Relaxed crystal structures

RbTaO3 (Pm-3m), relaxed in HSE06:
{"group": "Pm-3m", "cell": {"a": 4.026}, "sites": [["Rb", "1a", 0, 0, 0], ["Ta", "1b", 0.5, 0.5, 0.5], ["O", "3c", 0, 0.5, 0.5]]}

Sb2O5 (C2/c), relaxed in HSE06:
{"group": "C2/c", "cell": {"a": 12.677, "b": 4.799, "c": 5.439, "beta": 103.7}, "sites": [["Sb", "8f", 0.1383, 0.2409, 0.2821], ["O", "4e", 0, 0.4157, 0.25], ["O", "8f", 0.1042, 0.083, 0.9547], ["O", "8f", 0.2027, 0.4218, 0.6226]]}

TaSbO5 (P21/c), relaxed in HSE06:
{"group": "P2_1/c", "cell": {"a": 12.789, "b": 4.835, "c": 5.481, "beta": 103.77}, "sites": [["Ta", "4e", 0.8893, 0.9956, 0.2681], ["Sb", "4e", 0.6097, 0.4886, 0.7171], ["O", "4e", 0.7487, 0.8517, 0.249], ["O", "4e", 0.8607, 0.1921, 0.973], ["O", "4e", 0.6441, 0.3325, 0.0429], ["O", "4e", 0.0452, 0.1773, 0.3715], ["O", "4e", 0.4531, 0.3286, 0.622]]}

TaSbO5 (P2/c), relaxed in HSE06:
{"group": "P2/c", "cell": {"a": 25.537, "b": 4.837, "c": 5.484, "beta": 103.72}, "sites": [["Sb", "4g", 0.0686, 0.2614, 0.2823], ["Sb", "4g", 0.1785, 0.2385, 0.7161], ["Ta", "4g", 0.3185, 0.7457, 0.2674], ["Ta", "4g", 0.4294, 0.7545, 0.7311], ["O", "2e", 0, 0.0867, 0.25], ["O", "4g", 0.0517, 0.4186, 0.9571], ["O", "4g", 0.1956, 0.0824, 0.0416], ["O", "4g", 0.1471, 0.4211, 0.3772], ["O", "4g", 0.1001, 0.0781, 0.6212], ["O", "4g", 0.2481, 0.6019, 0.2478], ["O", "4g", 0.3042, 0.9426, 0.9726], ["O", "4g", 0.4441, 0.5568, 0.0248], ["O", "4g", 0.3966, 0.9278, 0.3706], ["O", "4g", 0.3513, 0.572, 0.627], ["O", "2f", 0.5, 0.1047, 0.25]]}
